Relaxed surfaces of CsPbBi (C2221)

Miller indices refer to the conventional cell with roughly a = 10.4 Å, b = 10.2 Å, c = 10.2 Å. A slab's termination, or an adsorbate's site, needn't be the most stable one. Unless it was free, the lattice is the bulk crystal's, which may come from another functional.

A (110) slab (8 Bi, 8 Cs and 8 Pb atoms), relaxed in r2SCAN:
24
Lattice="7.2223 0 0 0 10.176 0 0 0 30.3869" pbc="T T F"
Pb 1.773 6.189 8.349
Cs 5.371 7.471 9.74
Pb 3.307 3.997 9.837
Cs 1.62 0.12 9.852
Bi 0.191 4.082 9.877
Bi 1.768 6.172 11.456
Bi 5.227 1.044 11.759
Pb 3.682 9.033 13.345
Bi 6.804 9.102 13.342
Cs 1.628 2.569 13.403
Cs 5.361 5.07 13.417
Pb 5.216 1.111 14.866
Pb 1.729 6.199 15.521
Pb 3.263 3.945 17.041
Bi 0.141 4.014 17.045
Cs 5.317 7.657 16.984
Cs 1.584 10.158 16.97
Bi 1.718 6.132 18.627
Bi 5.176 1.084 18.931
Cs 5.325 5.208 20.535
Bi 6.754 9.17 20.51
Cs 1.574 2.383 20.647
Pb 3.638 9.085 20.55
Pb 5.172 1.101 22.038

A (110) slab (8 Bi, 8 Cs and 8 Pb atoms), relaxed in r2SCAN:
24
Lattice="7.2223 0 0 0 10.176 0 0 0 30.253" pbc="T T F"
Bi 5.356 1.037 8.338
Cs 1.722 2.329 9.568
Cs 5.395 5.272 9.626
Pb 3.794 9.105 9.9
Bi 6.913 9.149 9.907
Pb 5.343 1.184 11.437
Pb 1.741 6.173 11.603
Pb 3.293 3.932 13.143
Bi 0.157 3.979 13.139
Cs 5.364 7.675 13.432
Cs 1.672 10.168 13.485
Bi 1.74 6.139 14.676
Bi 5.261 1.051 15.577
Cs 1.636 2.587 16.821
Cs 5.328 5.08 16.768
Pb 3.708 9.02 17.11
Bi 6.843 9.067 17.114
Pb 5.259 1.085 18.65
Pb 1.657 6.272 18.816
Bi 0.087 4.061 20.346
Pb 3.206 4.017 20.353
Cs 1.605 0.184 20.627
Cs 5.278 7.417 20.685
Bi 1.644 6.125 21.915

A (111) slab (16 Bi, 16 Cs and 16 Pb atoms), relaxed in r2SCAN with the first 12 atoms held:
48
Lattice="12.4784 0 0 -0.0643 14.4444 0 0 0 28.1591" pbc="T T F"
Cs 9.333 5.522 12.616
Cs 9.3 12.744 12.616
Cs 3.052 1.811 12.698
Cs 3.02 9.033 12.698
Bi 0.975 5.421 13.037
Bi 0.942 12.644 13.037
Pb 7.244 1.915 13.13
Pb 7.212 9.138 13.13
Cs 11.43 1.809 14.08
Cs 11.398 9.031 14.08
Cs 5.103 5.543 14.179
Cs 5.071 12.765 14.179
Cs 3.128 1.776 8.522
Cs 9.27 5.624 8.539
Cs 9.217 12.724 8.546
Pb 0.095 3.905 10.498
Pb 2.811 5.455 10.536
Bi 0.172 6.996 10.545
Pb 6.254 10.622 10.549
Pb 0.104 11.096 10.469
Pb 2.77 12.604 10.527
Bi 6.369 0.339 10.614
Bi 9.002 1.928 10.559
Pb 6.303 3.44 10.584
Bi 6.346 7.568 10.605
Bi 8.988 9.141 10.596
Bi 0.101 14.202 10.567
Pb 8.405 11.122 16.338
Bi 2.098 0.372 16.443
Bi 4.722 1.965 16.405
Pb 2.004 3.483 16.404
Bi 8.446 7.036 16.372
Bi 4.845 9.222 16.378
Pb 8.372 3.935 16.48
Pb 11.125 5.457 16.523
Bi 2.251 7.599 16.531
Pb 2.138 10.727 16.488
Pb 11.116 12.67 16.487
Bi 8.406 14.213 16.48
Cs 5.028 5.387 18.531
Cs 11.566 9.021 18.551
Cs 5.05 13.048 18.554
Cs 11.283 1.822 18.675
Pb 2.946 1.963 18.917
Bi 9.207 5.58 18.945
Bi 9.225 12.62 18.927
Pb 3.179 9.215 18.966
Cs 7.213 9.09 19.6

A (010) slab (12 Bi, 12 Cs and 12 Pb atoms), relaxed in r2SCAN:
36
Lattice="10.176 0 0 0 10.253 0 0 0 31.5008" pbc="T T F"
Cs 7.632 0 8.257
Bi 0.939 1.389 9.626
Pb 8.97 3.585 9.606
Pb 6.294 6.668 9.606
Bi 4.149 8.864 9.626
Cs 4.879 2.701 10.644
Cs 0.209 7.552 10.644
Pb 1.025 3.625 11.737
Pb 4.063 6.628 11.737
Bi 9.016 1.429 11.842
Bi 6.248 8.824 11.842
Cs 2.544 0 13.161
Cs 7.632 5.127 13.266
Pb 6.201 1.429 14.658
Bi 4.023 3.631 14.651
Bi 1.065 6.622 14.651
Pb 9.063 8.824 14.658
Cs 0 2.63 15.75
Cs 5.088 7.623 15.75
Pb 3.975 1.429 16.843
Bi 6.153 3.631 16.85
Bi 9.11 6.622 16.85
Pb 1.113 8.824 16.843
Cs 2.544 5.127 18.235
Cs 7.632 0 18.34
Bi 1.16 1.429 19.659
Bi 3.928 8.824 19.659
Pb 9.151 3.625 19.764
Pb 6.113 6.628 19.764
Cs 5.297 2.701 20.857
Cs 9.967 7.552 20.857
Bi 9.237 1.389 21.875
Pb 1.206 3.585 21.895
Pb 3.882 6.668 21.895
Bi 6.027 8.864 21.875
Cs 2.544 0 23.244

A (100) slab (8 Bi, 8 Cs and 8 Pb atoms), relaxed in r2SCAN:
24
Lattice="10.1745 0 0 0 10.176 0 0 0 26.633" pbc="T T F"
Cs 7.699 7.692 8.244
Pb 6.298 4.129 9.62
Pb 4.162 6.345 9.641
Bi 8.957 0.941 9.784
Bi 0.965 8.99 9.779
Cs 0.276 4.791 10.619
Cs 4.811 0.259 10.784
Bi 4.135 4.164 11.784
Bi 6.339 6.291 11.85
Pb 0.925 0.948 12
Pb 8.928 8.904 11.967
Cs 7.552 2.539 13.315
Cs 2.623 7.627 13.318
Pb 9.25 6.036 14.633
Pb 1.246 3.816 14.666
Bi 3.836 1.203 14.783
Bi 6.039 9.252 14.849
Cs 5.363 5.347 15.849
Cs 9.898 9.879 16.014
Bi 1.217 6.029 16.849
Bi 9.209 3.902 16.854
Pb 6.012 1.257 16.992
Pb 3.876 9.217 17.013
Cs 2.476 2.604 18.389
